Relaxed surfaces of CsAg (Pm-3m)

Miller indices refer to the conventional cell with roughly a = 4.5 Å. A slab's termination, or an adsorbate's site, needn't be the most stable one. Unless it was free, the lattice is the bulk crystal's, which may come from another functional.

A (110) slab with CO2H added as an adsorbate (Ag6CCs6HO2, net moment 1 μB), relaxed in r2SCAN with the first 8 atoms held:
16
Lattice="4.4349 6.2719 0 -4.4349 6.2719 0 0 0 22.6519" pbc="T T F"
Cs 0 0 6.918
Cs 0 6.272 6.918
Ag -2.217 3.136 7.034
Ag 2.217 3.136 7.034
Cs 0 3.136 10.076
Ag -2.217 6.272 10.076
Ag 2.217 6.272 10.076
Cs 0 9.408 10.076
Ag -1.81 9.75 13.091
Cs -0.24 6.177 13.217
Ag 0.756 9.817 13.871
Cs -0.059 0.823 14.319
C -2.099 3.885 15.324
O -1.341 3.085 15.85
O -2.006 5.207 15.798
H -1.366 5.189 16.537

A (110) slab with CO2H added as an adsorbate (Ag6CCs6HO2, net moment 1 μB), relaxed in r2SCAN with the first 8 atoms held:
16
Lattice="4.4349 6.2719 0 -4.4349 6.2719 0 0 0 22.6519" pbc="T T F"
Cs 0 0 6.918
Cs 0 6.272 6.918
Ag -2.217 3.136 7.034
Ag 2.217 3.136 7.034
Cs 0 3.136 10.076
Ag -2.217 6.272 10.076
Ag 2.217 6.272 10.076
Cs 0 9.408 10.076
O 1.611 3.046 12.651
Ag 2.145 9.446 13.019
Cs 0.133 5.883 13.178
Cs 0.098 0.393 13.319
C 2.117 3.273 13.756
Ag -0.219 9.309 14.168
O 1.182 3.08 14.807
H 1.679 3.209 15.625
